Relaxed surfaces of Ga4SbAs3 (P-43m)

Miller indices refer to the conventional cell with roughly a = 5.9 Å. A slab's termination, or an adsorbate's site, needn't be the most stable one. Unless it was free, the lattice is the bulk crystal's, which may come from another functional.

A (110) slab (15 As, 20 Ga and 5 Sb atoms), relaxed in r2SCAN+rVV10 with the first 16 atoms held:
40
Lattice="5.7645 0 0 0 8.1522 0 0 0 32.6906" pbc="T T F"
Ga 1.489 4.076 13.186
Ga 1.489 0 13.322
As 2.882 2.038 13.254
As 2.882 6.114 13.254
As 0 0 15.292
Ga 4.275 1.97 15.292
Sb 0 4.076 15.292
Ga 4.275 6.182 15.292
Ga 1.489 0 17.262
As 2.882 2.038 17.33
As 2.882 6.114 17.33
Ga 1.489 4.076 17.398
Sb 0 0 19.368
Ga 4.275 2.106 19.368
As 0 4.076 19.368
Ga 4.275 6.046 19.368
Sb 0.205 4.076 6.715
As 0.141 0 6.971
Ga 4.715 1.993 7.644
Ga 4.715 6.159 7.644
Ga 1.512 0 9.03
Ga 1.423 4.076 9.092
As 2.871 2.063 9.218
As 2.871 6.089 9.218
Sb 0.031 0 11.185
Ga 4.291 2.112 11.246
As 0.02 4.076 11.176
Ga 4.291 6.04 11.246
As 2.896 2.053 21.412
Ga 1.471 4.076 21.351
As 2.896 6.099 21.412
Ga 1.522 0 21.452
As 5.741 0 23.403
Ga 4.254 1.958 23.488
Sb 5.759 4.076 23.504
Ga 4.254 6.195 23.488
Ga 1.785 0 25.018
Ga 2.021 4.076 25.106
As 3.085 1.957 25.665
As 3.085 6.195 25.665
